Relaxed structures: Fm-3m Cs2GeF6(111) on 6H SiC(0001)A

1 cell of Cs2GeF6(111) on 4 of SiC(0001)A, with [1-10] along [11-20]; the film is strained by −1.6% and −1.6% in the plane and +1.5% along its normal. The learned potential PET-MAD placed the film on the substrate, for up to three pairs of terminations. DFT then relaxed up to 6 Å on each side of the interface, with the rest of the substrate held and the rest of the film rigid, and the same atoms of each slab alone.

The interface (36 C, 8 Cs, 24 F, 4 Ge and 36 Si atoms), relaxed in r2SCAN+rVV10:
108
Lattice="6.1485 0 0 3.0743 5.3248 0 0 0 56" pbc="T T F"
Si 3.073 3.55 7.123
C 1.63 2.719 8.044
C 4.513 2.717 8.041
C 3.071 5.217 8.039
C 3.07 0 8.18
Si 6.145 1.776 8.39
Si 3.071 1.676 8.739
Si 4.694 4.487 8.739
Si 7.597 4.488 8.738
C 6.148 1.775 10.444
C 3.073 1.785 10.618
C 4.599 4.431 10.617
C 7.693 4.433 10.616
Si 1.524 0.893 11.18
Si 4.623 0.894 11.18
Si 3.072 3.55 11.212
Si 6.147 3.536 11.179
C 1.537 0.887 13.076
C 4.611 0.887 13.076
C 3.074 3.55 13.076
C 6.149 3.55 13.076
Si 0 0 13.707
Si 3.074 0 13.707
Si 1.537 2.662 13.707
Si 4.611 2.662 13.707
C 0 0 15.598
C 3.074 0 15.598
C 1.537 2.662 15.598
C 4.611 2.662 15.598
Si 1.537 0.887 16.222
Si 4.611 0.887 16.222
Si 3.074 3.55 16.222
Si 6.149 3.55 16.222
C 1.537 0.887 18.108
C 4.611 0.887 18.108
C 3.074 3.55 18.108
C 6.149 3.55 18.108
Si 3.074 1.775 18.734
Si 6.148 1.775 18.734
Si 4.611 4.437 18.734
Si 7.686 4.437 18.734
C 3.074 1.775 20.619
C 6.148 1.775 20.619
C 4.611 4.437 20.619
C 7.686 4.437 20.619
Si 0 0 21.25
Si 3.074 0 21.25
Si 1.537 2.662 21.25
Si 4.611 2.662 21.25
C 0 0 23.141
C 3.074 0 23.141
C 1.537 2.662 23.141
C 4.611 2.662 23.141
Si 3.074 1.776 23.776
Si 6.149 1.774 23.76
Si 4.61 4.439 23.761
Si 7.687 4.439 23.761
C 3.074 1.779 25.639
C 6.149 1.777 25.656
C 4.609 4.444 25.656
C 7.689 4.444 25.657
Si 6.149 3.556 26.21
Si 1.525 0.886 26.318
Si 4.624 0.887 26.317
Si 3.075 3.568 26.316
C 1.542 0.899 28.198
C 4.607 0.9 28.199
C 3.076 3.556 28.201
C 6.151 3.56 28.159
Si 3.074 0.069 28.465
Si 1.59 2.642 28.459
Si 4.563 2.644 28.461
Cs 6.152 0.033 30.716
F 4.863 2.841 30.902
F 7.442 2.841 30.902
F 6.152 5.075 30.876
Ge 6.153 3.595 31.936
F 6.154 2.145 32.999
F 4.89 4.339 32.979
F 7.417 4.339 32.978
Cs 3.08 1.833 33.279
Cs 6.159 3.636 35.808
F 1.861 1.063 36.072
F 4.391 1.201 36.072
F 3.004 3.323 36.074
Ge 3.086 1.862 37.129
F 3.165 0.4 38.186
F 1.78 2.522 38.187
F 4.312 2.662 38.186
Cs 6.159 0.086 38.451
Cs 3.085 1.861 40.983
F 6.078 1.548 41.249
F 8.009 4.613 41.248
F 4.391 4.751 41.247
Ge 6.16 0.087 42.305
F 4.855 0.747 43.363
F 1.237 0.887 43.362
F 3.165 3.95 43.361
Cs 6.159 3.636 43.626
Cs 6.158 0.086 46.157
F 4.882 2.899 46.495
F 7.431 2.899 46.493
F 6.155 5.108 46.495
Ge 6.158 3.636 47.553
F 6.157 2.15 48.571
F 4.87 4.377 48.572
F 7.444 4.378 48.57
Cs 3.087 1.858 48.839

The strained slab of Fm-3m Cs2GeF6(111) alone (8 Cs, 24 F and 4 Ge atoms), relaxed in r2SCAN+rVV10:
36
Lattice="6.1485 0 0 3.0743 5.3248 0 0 0 32" pbc="T T F"
Cs 6.179 0.208 6.877
F 7.459 3.007 7.148
F 6.177 5.239 7.146
F 4.888 3.015 7.151
Ge 6.177 3.757 8.167
F 6.176 2.285 9.227
F 4.906 4.496 9.226
F 7.455 4.491 9.221
Cs 3.109 1.978 9.558
Cs 6.187 3.743 12.092
F 1.888 1.17 12.356
F 4.418 1.308 12.355
F 3.031 3.43 12.357
Ge 3.113 1.969 13.413
F 3.192 0.507 14.47
F 1.808 2.629 14.471
F 4.339 2.769 14.47
Cs 6.187 0.193 14.734
Cs 3.113 1.968 17.267
F 6.106 1.655 17.532
F 8.037 4.72 17.531
F 4.418 4.858 17.53
Ge 6.187 0.194 18.588
F 4.882 0.854 19.646
F 1.265 0.994 19.645
F 3.192 4.057 19.645
Cs 6.187 3.743 19.91
Cs 6.186 0.193 22.441
F 4.909 3.006 22.778
F 7.459 3.006 22.777
F 6.182 5.215 22.779
Ge 6.185 3.743 23.836
F 6.185 2.257 24.854
F 4.898 4.484 24.856
F 7.472 4.485 24.854
Cs 3.115 1.965 25.123

The interface (36 C, 8 Cs, 24 F, 4 Ge and 36 Si atoms), relaxed in r2SCAN+rVV10:
108
Lattice="6.1485 0 0 3.0743 5.3248 0 0 0 56" pbc="T T F"
Si 3.073 5.323 7.021
C 6.147 1.666 7.943
C 4.514 4.489 7.946
C 7.779 4.492 7.946
C 3.07 1.773 8.083
Si 6.147 3.549 8.292
Si 1.619 0.934 8.64
Si 4.524 0.938 8.639
Si 3.071 3.45 8.641
C 6.148 3.549 10.345
C 1.526 0.88 10.518
C 4.622 0.88 10.517
C 3.074 3.559 10.519
Si 4.624 2.668 11.086
Si 7.674 2.667 11.086
Si 3.074 5.323 11.121
Si 6.149 5.311 11.086
C 0 0 12.988
C 3.074 0 12.988
C 1.537 2.662 12.988
C 4.611 2.662 12.988
Si 1.537 0.887 13.612
Si 4.611 0.887 13.612
Si 3.074 3.55 13.612
Si 6.149 3.55 13.612
C 1.537 0.887 15.498
C 4.611 0.887 15.498
C 3.074 3.55 15.498
C 6.149 3.55 15.498
Si 3.074 1.775 16.124
Si 6.148 1.775 16.124
Si 4.611 4.437 16.124
Si 7.686 4.437 16.124
C 3.074 1.775 18.009
C 6.148 1.775 18.009
C 4.611 4.437 18.009
C 7.686 4.437 18.009
Si 0 0 18.64
Si 3.074 0 18.64
Si 1.537 2.662 18.64
Si 4.611 2.662 18.64
C 0 0 20.531
C 3.074 0 20.531
C 1.537 2.662 20.531
C 4.611 2.662 20.531
Si 3.074 1.775 21.155
Si 6.148 1.775 21.155
Si 4.611 4.437 21.155
Si 7.686 4.437 21.155
C 3.074 1.775 23.041
C 6.148 1.775 23.041
C 4.611 4.437 23.041
C 7.686 4.437 23.041
Si 1.537 0.884 23.667
Si 4.611 0.886 23.664
Si 3.076 3.55 23.667
Si 6.147 3.55 23.667
C 4.611 0.879 25.531
C 1.537 0.874 25.564
C 3.079 3.545 25.564
C 6.144 3.545 25.565
Si 1.537 2.652 26.105
Si 3.108 0.012 26.23
Si 6.115 0.012 26.229
Si 4.611 2.613 26.227
C 1.536 2.648 28.054
C 4.611 2.654 28.09
C 3.086 5.305 28.089
C 6.137 5.306 28.088
Si 1.538 0.816 28.339
Si 3.126 3.564 28.316
Si 6.095 3.566 28.314
Cs 4.611 0.833 30.6
F 1.537 1.118 30.712
F 2.827 3.35 30.765
F 6.395 3.35 30.766
Ge 1.537 2.591 31.791
F 2.796 1.839 32.831
F 6.426 1.838 32.832
F 7.686 4.032 32.867
Cs 4.611 4.347 33.142
Cs 1.536 2.525 35.667
F 4.529 2.838 35.933
F 5.916 4.96 35.931
F 3.386 5.099 35.931
Ge 4.611 4.3 36.989
F 1.616 0.437 38.045
F 5.837 3.5 38.045
F 3.306 3.639 38.046
Cs 4.61 0.751 38.31
Cs 4.611 4.3 40.843
F 5.916 1.41 41.106
F 3.386 1.549 41.107
F 7.603 4.613 41.108
Ge 4.611 0.75 42.164
F 3.306 0.09 43.222
F 4.69 2.212 43.22
F 8.911 5.275 43.221
Cs 1.536 2.526 43.485
Cs 4.609 0.751 46.016
F 1.531 1.054 46.354
F 2.808 3.262 46.352
F 6.407 3.262 46.354
Ge 1.534 2.526 47.412
F 2.821 1.784 48.429
F 6.395 1.785 48.431
F 7.682 4.011 48.43
Cs 4.613 4.304 48.698

The interface (36 C, 8 Cs, 24 F, 4 Ge and 36 Si atoms), relaxed in r2SCAN+rVV10:
108
Lattice="6.1485 0 0 3.0743 5.3248 0 0 0 56" pbc="T T F"
Si 7.686 4.436 7.091
C 4.613 0.781 8.015
C 2.977 3.601 8.013
C 6.244 3.606 8.018
C 1.538 0.886 8.14
Si 4.611 2.663 8.366
Si 0.089 0.048 8.709
Si 2.987 0.052 8.709
Si 1.537 2.557 8.712
C 4.616 2.662 10.417
C 7.687 2.667 10.592
C 3.074 5.32 10.589
C 6.157 5.324 10.587
Si 4.615 0.898 11.144
Si 3.088 3.541 11.145
Si 6.14 3.546 11.143
Si 1.54 0.885 11.174
C 1.537 0.887 13.043
C 4.611 0.887 13.043
C 3.074 3.55 13.043
C 6.149 3.55 13.043
Si 3.074 1.775 13.669
Si 6.148 1.775 13.669
Si 4.611 4.437 13.669
Si 7.686 4.437 13.669
C 3.074 1.775 15.554
C 6.148 1.775 15.554
C 4.611 4.437 15.554
C 7.686 4.437 15.554
Si 0 0 16.185
Si 3.074 0 16.185
Si 1.537 2.662 16.185
Si 4.611 2.662 16.185
C 0 0 18.076
C 3.074 0 18.076
C 1.537 2.662 18.076
C 4.611 2.662 18.076
Si 3.074 1.775 18.7
Si 6.148 1.775 18.7
Si 4.611 4.437 18.7
Si 7.686 4.437 18.7
C 3.074 1.775 20.586
C 6.148 1.775 20.586
C 4.611 4.437 20.586
C 7.686 4.437 20.586
Si 1.537 0.887 21.212
Si 4.611 0.887 21.212
Si 3.074 3.55 21.212
Si 6.149 3.55 21.212
C 1.537 0.887 23.097
C 4.611 0.887 23.097
C 3.074 3.55 23.097
C 6.149 3.55 23.097
Si 4.612 2.663 23.739
Si 7.686 2.669 23.723
Si 6.154 5.322 23.723
Si 9.218 5.322 23.723
C 0 0 25.625
C 3.082 0 25.625
C 1.541 2.669 25.625
C 4.616 2.665 25.607
Si 1.542 0.89 26.172
Si 4.616 0.877 26.284
Si 3.068 3.559 26.284
Si 6.165 3.559 26.284
C 1.544 0.891 28.123
C 4.618 0.9 28.166
C 3.088 3.55 28.166
C 6.153 3.553 28.166
Si 3.129 1.806 28.435
Si 6.107 1.81 28.426
Si 4.621 4.383 28.426
Cs 7.711 4.452 30.688
F 2.853 1.647 30.843
F 6.424 1.648 30.868
F 4.639 4.74 30.869
Ge 1.571 0.907 31.904
F 2.847 0.185 32.947
F 1.583 2.373 32.947
F 0.315 0.182 32.966
Cs 4.656 2.688 33.25
Cs 1.61 0.931 35.776
F 4.603 1.244 36.042
F 5.99 3.366 36.039
F 3.46 3.504 36.04
Ge 4.685 2.705 37.097
F 5.911 1.906 38.154
F 3.38 2.045 38.155
F 4.764 4.167 38.154
Cs 7.758 4.481 38.419
Cs 4.685 2.706 40.951
F 7.677 3.019 41.217
F 9.064 5.141 41.215
F 6.534 5.279 41.216
Ge 7.759 4.481 42.273
F 4.764 0.617 43.329
F 2.837 3.68 43.33
F 6.454 3.82 43.331
Cs 1.61 0.931 43.594
Cs 7.758 4.481 46.125
F 2.882 1.668 46.461
F 6.481 1.668 46.463
F 4.68 4.784 46.463
Ge 1.608 0.931 47.521
F 0.321 0.191 48.54
F 2.895 0.19 48.538
F 1.608 2.417 48.538
Cs 4.687 2.71 48.807
